Relaxed surfaces of Mo2O3 (Ia-3)

Miller indices refer to the conventional cell with roughly a = 9.9 Å. A slab's termination, or an adsorbate's site, needn't be the most stable one. Unless it was free, the lattice is the bulk crystal's, which may come from another functional.

A (111) slab with H2O added as an adsorbate (2 H, 48 Mo and 73 O atoms), relaxed in r2SCAN+U with the first 40 atoms held:
123
Lattice="14.0335 0 0 -7.0111 12.2957 0 0 0 22.4604" pbc="T T F"
O 12.413 0.919 6.22
O 6.944 10.174 6.211
O 1.704 0.872 6.306
O -1.85 7.237 6.525
O 0.233 9.959 6.508
O 8.9 0.765 6.577
O 1.565 6.867 6.58
O 8.825 7.198 6.594
O -3.726 9.825 6.619
O 3.437 10.424 6.578
O 0.393 3.865 6.738
O 3.178 3.933 6.728
Mo -0.262 5.886 6.896
Mo 1.999 9.001 6.937
Mo -1.722 9.306 6.908
Mo 0.005 12.078 6.877
Mo 10.515 6.115 7.119
Mo 5.221 9.441 7.145
Mo -3.782 11.859 7.126
Mo 7 12.112 7.05
Mo 10.773 0.062 7.236
Mo -1.414 2.761 7.153
Mo 3.322 5.988 7.168
Mo 8.46 9.18 7.249
Mo 1.78 2.565 7.254
Mo 8.716 2.502 7.439
Mo 4.91 3.112 7.433
Mo 7.36 6.152 7.446
O 6.654 1.885 7.577
O -1.98 4.713 7.569
O 8.913 4.683 7.622
O 5.406 5.203 7.576
O 3.821 7.992 7.686
O -1.882 11.35 7.699
O 3.609 1.486 7.896
O 10.777 2.159 7.905
O 6.654 8.101 7.896
O 0.037 1.681 8.139
O 5.393 11.25 8.116
O -5.433 11.139 8.159
O 0.115 6.056 8.905
O -1.595 8.878 8.924
O 1.559 8.949 8.947
O 3.219 5.681 9.207
O -3.496 6.271 9.183
O 1.924 3.05 9.32
O 0.309 11.932 9.401
O 8.567 2.682 9.522
O 5.171 3.095 9.466
O 7.29 5.827 9.505
O 8.975 8.685 9.473
O 3.151 12.027 9.474
Mo -1.713 5.107 9.671
Mo 6.738 1.62 9.76
Mo 9.101 4.737 9.789
Mo 5.255 5.199 9.75
Mo 3.202 7.766 9.765
Mo -1.474 10.89 9.757
Mo 3.502 1.785 9.98
Mo 10.52 1.781 9.979
Mo 0.014 7.921 9.987
Mo 7.028 7.937 9.976
Mo 0.266 1.952 10.203
Mo 1.493 4.97 10.24
Mo -3.191 8.089 10.198
Mo -5.242 10.668 10.203
Mo 4.935 11.121 10.169
Mo 1.722 10.74 10.286
O 12.474 0.883 10.439
O 1.833 0.474 10.495
O 10.884 3.828 10.488
O 5.083 7.186 10.47
O 6.757 10.044 10.452
O 5.082 0.518 10.645
O -0.3 3.938 10.581
O 3.504 9.585 10.783
O -3.211 10.176 10.755
O -1.544 6.906 11.024
O 1.619 6.975 11.051
O -0.1 9.788 11.064
O 6.971 1.891 11.824
O 8.646 4.614 11.846
O 5.467 4.726 11.784
O 10.258 1.407 12.053
O 3.392 2.09 12.063
O 7.404 7.782 12.062
O 1.849 4.508 12.317
O -3.82 7.876 12.265
O 5.112 11.173 12.335
O 0.342 1.677 12.385
O -5.403 10.666 12.384
O 1.974 11.148 12.393
Mo 2.096 0.463 12.529
Mo 12.314 1.053 12.522
Mo 6.676 9.72 12.514
Mo 5.222 1.014 12.704
Mo 10.265 3.499 12.732
Mo 5.595 6.694 12.669
Mo 8.417 0.804 12.809
Mo 3.784 4.034 12.796
Mo 8.813 6.426 12.812
Mo 3.511 9.743 12.845
Mo -3.324 9.881 12.792
Mo 7.037 3.756 12.911
Mo -2.026 6.86 13.025
Mo -0.043 3.764 13.109
Mo 1.705 6.552 13.118
Mo 0.258 9.979 13.067
O 3.729 6.081 13.182
O -3.181 11.939 13.232
O -0.403 12.001 13.218
O 12.119 2.775 13.41
O 10.587 5.437 13.402
O 5.212 8.667 13.357
O -1.572 8.995 13.388
O 1.845 8.635 13.485
O 5.29 2.718 13.636
O -0.3 5.878 13.564
O 8.629 2.643 13.749
O 7.093 5.698 13.746
H 0.595 5.968 15.173
O 1.568 6.062 15.315
H 1.716 6.829 15.877

A (111) slab with H2O added as an adsorbate (2 H, 48 Mo and 73 O atoms, net moment 2 μB), relaxed in r2SCAN+U with the first 40 atoms held:
123
Lattice="14.0335 0 0 -7.0111 12.2957 0 0 0 22.4604" pbc="T T F"
O 12.413 0.919 6.22
O 6.944 10.174 6.211
O 1.704 0.872 6.306
O -1.85 7.237 6.525
O 0.233 9.959 6.508
O 8.9 0.765 6.577
O 1.565 6.867 6.58
O 8.825 7.198 6.594
O -3.726 9.825 6.619
O 3.437 10.424 6.578
O 0.393 3.865 6.738
O 3.178 3.933 6.728
Mo -0.262 5.886 6.896
Mo 1.999 9.001 6.937
Mo -1.722 9.306 6.908
Mo 0.005 12.078 6.877
Mo 10.515 6.115 7.119
Mo 5.221 9.441 7.145
Mo -3.782 11.859 7.126
Mo 7 12.112 7.05
Mo 10.773 0.062 7.236
Mo -1.414 2.761 7.153
Mo 3.322 5.988 7.168
Mo 8.46 9.18 7.249
Mo 1.78 2.565 7.254
Mo 8.716 2.502 7.439
Mo 4.91 3.112 7.433
Mo 7.36 6.152 7.446
O 6.654 1.885 7.577
O -1.98 4.713 7.569
O 8.913 4.683 7.622
O 5.406 5.203 7.576
O 3.821 7.992 7.686
O -1.882 11.35 7.699
O 3.609 1.486 7.896
O 10.777 2.159 7.905
O 6.654 8.101 7.896
O 0.037 1.681 8.139
O 5.393 11.25 8.116
O -5.433 11.139 8.159
O 0.051 6.089 8.885
O -1.622 8.878 8.912
O 1.561 8.97 8.946
O 3.222 5.704 9.201
O -3.49 6.257 9.19
O 1.918 3.074 9.308
O 0.328 11.954 9.408
O 8.58 2.682 9.53
O 5.179 3.099 9.465
O 7.277 5.813 9.513
O 8.954 8.655 9.493
O 3.168 12.047 9.485
Mo -1.726 5.107 9.684
Mo -1.496 10.898 9.739
Mo 6.745 1.62 9.769
Mo 9.09 4.743 9.795
Mo 5.24 5.182 9.793
Mo 3.204 7.793 9.763
Mo 3.519 1.797 9.991
Mo 10.532 1.79 9.977
Mo 7.012 7.924 9.984
Mo -0.013 7.955 9.954
Mo 1.473 5.023 10.119
Mo 0.301 1.949 10.19
Mo -3.203 8.107 10.242
Mo -5.214 10.654 10.205
Mo 4.955 11.133 10.176
Mo 1.723 10.764 10.292
O 12.498 0.902 10.438
O 1.849 0.478 10.462
O 10.879 3.84 10.52
O 5.061 7.178 10.514
O 6.746 10.023 10.463
O 5.09 0.527 10.646
O -3.212 10.188 10.627
O -0.307 3.966 10.734
O 3.521 9.609 10.777
O -1.543 6.863 10.984
O 1.578 7.022 10.998
O -0.088 9.792 11.072
O 6.985 1.887 11.835
O 5.322 4.682 11.853
O 8.672 4.701 11.894
O 10.307 1.451 12.072
O 3.444 2.056 12.081
O 2.063 4.586 12.052
O 7.345 7.71 12.073
O 0.418 1.693 12.339
O -3.743 7.757 12.335
O 5.166 11.223 12.346
O -5.423 10.635 12.396
O 1.999 11.179 12.386
Mo 2.149 0.431 12.511
Mo 12.393 1.115 12.501
Mo 6.672 9.7 12.516
Mo 5.236 0.969 12.73
Mo 10.279 3.495 12.704
Mo 5.486 6.654 12.723
Mo 8.438 0.82 12.822
Mo 0.246 3.796 12.846
Mo 3.551 9.785 12.84
Mo 6.999 3.76 12.914
Mo 8.744 6.48 12.932
Mo 1.951 6.561 12.99
Mo -1.723 7.01 12.998
Mo 3.715 3.888 13.092
Mo -3.442 9.809 13.055
Mo 0.303 9.974 13.072
O 12.28 2.932 13.248
O -0.046 5.876 13.271
O -3.188 11.942 13.31
O -0.351 11.99 13.251
O 1.926 8.632 13.425
O 5.198 8.656 13.373
O -1.463 8.919 13.504
O 5.362 2.62 13.742
O 8.652 2.691 13.74
O 3.756 5.953 13.667
O 10.472 5.383 13.762
O 6.998 5.673 13.797
O 1.872 3.372 14.258
H 10.47 5.192 14.705
H 1.851 3.567 15.197

A (111) slab (48 Mo and 72 O atoms, net moment 2 μB), relaxed in r2SCAN+U with the first 40 atoms held:
120
Lattice="14.0335 0 0 -7.0111 12.2957 0 0 0 22.4604" pbc="T T F"
O 12.413 0.919 6.22
O 6.944 10.174 6.211
O 1.704 0.872 6.306
O -1.85 7.237 6.525
O 0.233 9.959 6.508
O 8.9 0.765 6.577
O 1.565 6.867 6.58
O 8.825 7.198 6.594
O -3.726 9.825 6.619
O 3.437 10.424 6.578
O 0.393 3.865 6.738
O 3.178 3.933 6.728
Mo -0.262 5.886 6.896
Mo 1.999 9.001 6.937
Mo -1.722 9.306 6.908
Mo 0.005 12.078 6.877
Mo 10.515 6.115 7.119
Mo 5.221 9.441 7.145
Mo -3.782 11.859 7.126
Mo 7 12.112 7.05
Mo 10.773 0.062 7.236
Mo -1.414 2.761 7.153
Mo 3.322 5.988 7.168
Mo 8.46 9.18 7.249
Mo 1.78 2.565 7.254
Mo 8.716 2.502 7.439
Mo 4.91 3.112 7.433
Mo 7.36 6.152 7.446
O 6.654 1.885 7.577
O -1.98 4.713 7.569
O 8.913 4.683 7.622
O 5.406 5.203 7.576
O 3.821 7.992 7.686
O -1.882 11.35 7.699
O 3.609 1.486 7.896
O 10.777 2.159 7.905
O 6.654 8.101 7.896
O 0.037 1.681 8.139
O 5.393 11.25 8.116
O -5.433 11.139 8.159
O 0.05 6.054 8.907
O -1.587 8.873 8.912
O 1.556 8.939 8.947
O 3.218 5.688 9.208
O -3.517 6.273 9.191
O 1.934 3.056 9.315
O 0.348 11.963 9.41
O 8.58 2.679 9.522
O 5.182 3.105 9.465
O 7.289 5.826 9.505
O 8.958 8.675 9.479
O 3.174 12.031 9.465
Mo -1.749 5.124 9.704
Mo -1.466 10.893 9.738
Mo 6.748 1.622 9.76
Mo 9.086 4.744 9.776
Mo 5.252 5.204 9.754
Mo 3.204 7.774 9.762
Mo 3.52 1.787 9.984
Mo 10.524 1.763 9.969
Mo -0.009 7.928 9.984
Mo 7.025 7.942 9.988
Mo 0.292 1.951 10.199
Mo 1.471 4.978 10.189
Mo -3.194 8.135 10.223
Mo -5.208 10.67 10.208
Mo 4.959 11.123 10.173
Mo 1.733 10.741 10.273
O 12.489 0.9 10.449
O 1.853 0.485 10.491
O 5.073 7.181 10.493
O 6.757 10.036 10.472
O 10.832 3.802 10.612
O -0.315 3.932 10.559
O -3.204 10.213 10.593
O 5.102 0.529 10.653
O 3.528 9.595 10.773
O -1.568 6.876 11.011
O 1.594 6.982 11.03
O -0.064 9.784 11.063
O 7.016 1.892 11.824
O 5.443 4.736 11.81
O 8.653 4.67 11.827
O 10.312 1.416 12.045
O 3.44 2.097 12.069
O 7.405 7.772 12.077
O 1.957 4.535 12.234
O -3.778 7.876 12.311
O 5.161 11.221 12.344
O 0.378 1.707 12.388
O -5.401 10.688 12.405
O 2.002 11.18 12.361
Mo 2.137 0.466 12.532
Mo 12.364 1.091 12.504
Mo 6.705 9.735 12.528
Mo 5.248 0.99 12.713
Mo 10.316 3.567 12.669
Mo 5.593 6.703 12.727
Mo 8.469 0.801 12.768
Mo 8.864 6.464 12.814
Mo 3.549 9.776 12.837
Mo 7.045 3.787 12.87
Mo 3.827 3.986 12.876
Mo 0.062 3.841 13.034
Mo 1.834 6.574 13.041
Mo -1.89 6.956 13.041
Mo -3.397 9.868 13.065
Mo 0.284 9.967 13.072
O -0.345 12.015 13.23
O 12.142 2.928 13.256
O 10.677 5.376 13.293
O -3.183 12.009 13.337
O -0.14 5.953 13.404
O 1.915 8.639 13.423
O 5.219 8.679 13.366
O 3.785 6.012 13.454
O -1.443 8.934 13.481
O 8.793 2.762 13.595
O 5.374 2.694 13.66
O 7.121 5.692 13.738
